Relaxed point defects in Ba3SnO5 (I4/mcm)

Each is one defect in a periodic cell, named by the atoms that it adds and removes. Nearby atoms may have rearranged, and its site needn't be the most stable one. Unless it was free, the lattice is the bulk crystal's, which may come from another functional.

Sn in place of one Ba atom (Ba23O40Sn9, charge +2), loosely relaxed in r2SCAN:
72
Lattice="-7.3173 -7.3173 0 7.3173 -7.3173 0 0 0 12.4092" pbc="T T T"
Ba -1.157 -12.16 0.001
O 2.963 -10.625 0.012
Sn 1.785 -9.105 0.001
Ba 5.186 -8.469 0.003
Ba -5.026 -5.946 0.002
Ba -1.235 -4.98 -0.001
Ba 1.352 -2.309 -0.001
O -3.622 -10.909 0.051
O 2.612 -8.247 1.658
O -2.551 -6.227 1.811
O 0.962 -4.862 1.823
O -1.156 -2.741 1.781
O -4.715 -8.382 1.891
O 4.8 -6.222 1.867
O 0.993 -12.242 1.988
O -1.212 -9.962 1.979
Sn 3.687 -7.301 3.046
Sn 0.022 -10.973 3.095
Ba -3.6 -10.904 3.134
Sn -3.612 -7.291 3.075
Sn -0.023 -3.703 3.064
Ba -7.242 -7.276 3.154
Ba 0.017 -7.336 3.294
Ba -3.66 -3.681 3.339
O 1.176 -9.827 4.195
O 4.677 -8.483 4.239
O -2.561 -8.354 4.338
O 2.564 -6.293 4.28
O -4.67 -6.226 4.331
O -1.078 -4.73 4.349
O 1.077 -2.611 4.259
O -1.006 -11.982 4.435
Ba 1.279 -12.316 6.203
O 3.651 -10.972 6.207
Ba -1.315 -9.699 6.206
Ba -4.953 -8.624 6.202
Ba 2.38 -8.614 6.206
O 0.039 -7.337 6.201
Ba -2.341 -6.042 6.205
Ba 4.976 -6.002 6.202
Ba 1.314 -4.951 6.204
Ba -1.285 -2.353 6.202
O -0.002 -0.031 6.188
O 3.645 -3.662 6.254
O -0.993 -11.999 7.972
O -2.555 -8.339 8.068
O 2.556 -6.302 8.133
O -4.679 -6.227 8.08
O -1.079 -4.732 8.062
O 1.06 -2.597 8.146
O 1.17 -9.828 8.215
O 4.683 -8.479 8.165
Ba 0.017 -7.338 9.116
Ba -3.663 -3.679 9.068
Ba -3.605 -10.903 9.21
Sn 0.018 -10.978 9.314
Ba -7.242 -7.274 9.261
Sn -3.615 -7.29 9.335
Sn -0.03 -3.696 9.345
Sn 3.689 -7.304 9.363
O 0.996 -12.235 10.429
O -1.233 -9.975 10.419
O -4.71 -8.391 10.516
O 4.796 -6.22 10.544
O -2.559 -6.222 10.6
O 0.964 -4.849 10.585
O -1.166 -2.739 10.627
O 2.624 -8.262 10.75
Ba -2.309 -8.694 12.405
O 0.278 -7.898 12.396
O -7.24 -7.313 12.404
Ba 2.539 -5.774 12.406
